Relaxed structures: Fm-3m Na2Se(110) on F-43m ZnSe(110)

2 cells of Na2Se(110) on 3 of ZnSe(110), with [001] along [1-1-2]; the film is strained by +2.6% and +2.6% in the plane and −1.5% along its normal. The learned potential PET-MAD placed the film on the substrate, for up to three pairs of terminations. DFT then relaxed up to 6 Å on each side of the interface, with the rest of the substrate held and the rest of the film rigid, and the same atoms of each slab alone.

The interface (32 Na, 46 Se and 30 Zn atoms), relaxed in r2SCAN+rVV10:
108
Lattice="3.9914 5.6447 0 -7.9828 5.6447 0 0 0 50.4" pbc="T T F"
Se -3.995 4.356 6.93
Se -0.003 4.356 6.93
Se -3.995 10.001 6.93
Zn -2 3.236 7.562
Zn 1.991 3.236 7.562
Zn -2 8.88 7.562
Zn -3.991 5.633 8.999
Zn 0.001 5.633 8.999
Zn -3.991 11.277 8.999
Se -5.988 7.052 9.1
Se -1.996 7.052 9.1
Se 1.995 7.052 9.1
Zn -1.994 2.833 11.098
Zn 1.997 2.833 11.098
Se -3.991 4.252 11.055
Se 0 4.252 11.055
Zn -1.994 8.478 11.098
Se -3.991 9.897 11.055
Zn 0 0 13.068
Se -1.996 1.411 13.068
Zn -3.991 5.645 13.068
Zn 0 5.645 13.068
Se -5.987 7.056 13.068
Se -1.996 7.056 13.068
Zn -1.996 2.822 15.064
Zn 1.996 2.822 15.064
Se -3.991 4.234 15.064
Se 0 4.234 15.064
Zn -1.996 8.467 15.064
Se -3.991 9.878 15.064
Zn 0 0 17.059
Se -1.996 1.411 17.059
Zn -3.991 5.645 17.059
Zn 0 5.645 17.059
Se -5.987 7.056 17.059
Se -1.996 7.056 17.059
Zn -1.996 2.822 19.055
Zn 1.996 2.822 19.055
Se -3.991 4.234 19.055
Se 0 4.234 19.055
Zn -1.996 8.467 19.055
Se -3.991 9.878 19.055
Zn 3.947 5.648 21.044
Zn -3.992 5.681 20.991
Se -1.958 7.024 20.985
Se -1.995 1.447 21.062
Zn 0.051 5.597 21.12
Se -6.02 7.048 21.075
Zn -2.041 8.589 22.831
Se -3.921 4.193 22.943
Se -4.102 9.828 22.984
Zn -1.841 2.814 23.089
Se 0.065 4.324 23.238
Zn -6.068 8.345 23.178
Zn -3.959 6.12 24.312
Se -2.012 7.33 24.855
Se -1.821 1.527 25.117
Zn -4.112 10.984 25.133
Zn 0.012 6.019 25.17
Se -6.05 6.821 25.18
Na -5.463 4.042 26.713
Na 0.304 3.086 26.84
Se -4.277 9.547 27.15
Na -3.176 6.79 27.426
Se -0.448 5.746 27.539
Na 2.245 6.123 27.751
Se -4.459 5.029 29.422
Na -5.539 7.972 29.428
Na 0.33 7.8 29.463
Se -0.467 2.101 29.616
Na -3.328 10.724 29.596
Na -1.599 4.699 29.754
Na 0.505 3.598 31.883
Na -3.486 6.42 31.883
Se -0.503 6.406 31.884
Na 2.482 6.39 31.884
Se -4.494 9.229 31.884
Na -1.51 9.213 31.884
Se -0.503 2.173 34.23
Se -4.494 4.995 34.23
Na -1.51 4.979 34.23
Na -5.501 7.802 34.23
Na 0.505 7.831 34.229
Na -3.486 10.654 34.229
Na 0.505 3.598 36.574
Na -3.486 6.42 36.574
Se -0.503 6.406 36.575
Na 2.482 6.39 36.575
Se -4.494 9.229 36.575
Na -1.51 9.213 36.575
Se -0.503 2.173 38.921
Se -4.494 4.995 38.921
Na -1.51 4.979 38.921
Na -5.501 7.802 38.921
Na 0.505 7.831 38.92
Na -3.486 10.654 38.92
Na 0.5 3.592 41.248
Na -3.491 6.415 41.248
Na 2.486 6.394 41.247
Na -1.506 9.216 41.247
Se -0.502 6.407 41.34
Se -4.494 9.229 41.34
Se -0.5 2.169 43.525
Na -1.608 4.835 43.524
Se -4.491 4.991 43.525
Na -5.6 7.658 43.524
Na 0.603 7.966 43.529
Na -3.389 10.788 43.529

The strained slab of Fm-3m Na2Se(110) alone (32 Na and 16 Se atoms), relaxed in r2SCAN+rVV10:
48
Lattice="3.9914 5.6447 0 -7.9828 5.6447 0 0 0 30.24" pbc="T T F"
Na 0.605 3.73 6.994
Na 2.386 6.244 6.999
Se -0.497 6.4 6.998
Na -3.386 6.552 6.994
Na -1.606 9.066 6.999
Se -4.488 9.223 6.998
Se -0.499 2.171 9.183
Se -4.49 4.993 9.183
Na -1.503 4.98 9.275
Na -5.494 7.803 9.275
Na 0.506 7.823 9.274
Na -3.486 10.646 9.274
Na 0.508 3.595 11.601
Na -3.484 6.418 11.601
Se -0.5 6.404 11.602
Na 2.484 6.388 11.602
Se -4.492 9.226 11.602
Na -1.508 9.21 11.602
Se -0.5 2.171 13.947
Se -4.492 4.993 13.947
Na -1.508 4.977 13.947
Na -5.499 7.799 13.947
Na 0.508 7.829 13.946
Na -3.484 10.651 13.946
Na 0.508 3.595 16.292
Na -3.484 6.418 16.292
Se -0.5 6.404 16.293
Na 2.484 6.388 16.293
Se -4.492 9.226 16.293
Na -1.508 9.21 16.293
Se -0.5 2.171 18.638
Se -4.492 4.993 18.638
Na -1.508 4.977 18.638
Na -5.499 7.799 18.638
Na 0.508 7.829 18.637
Na -3.484 10.651 18.637
Na 0.503 3.59 20.966
Na -3.489 6.412 20.966
Na 2.488 6.391 20.964
Na -1.504 9.214 20.964
Se -0.5 6.404 21.058
Se -4.491 9.226 21.058
Se -0.497 2.167 23.242
Na -1.606 4.833 23.241
Se -4.489 4.989 23.242
Na -5.598 7.655 23.241
Na 0.605 7.963 23.246
Na -3.387 10.785 23.246
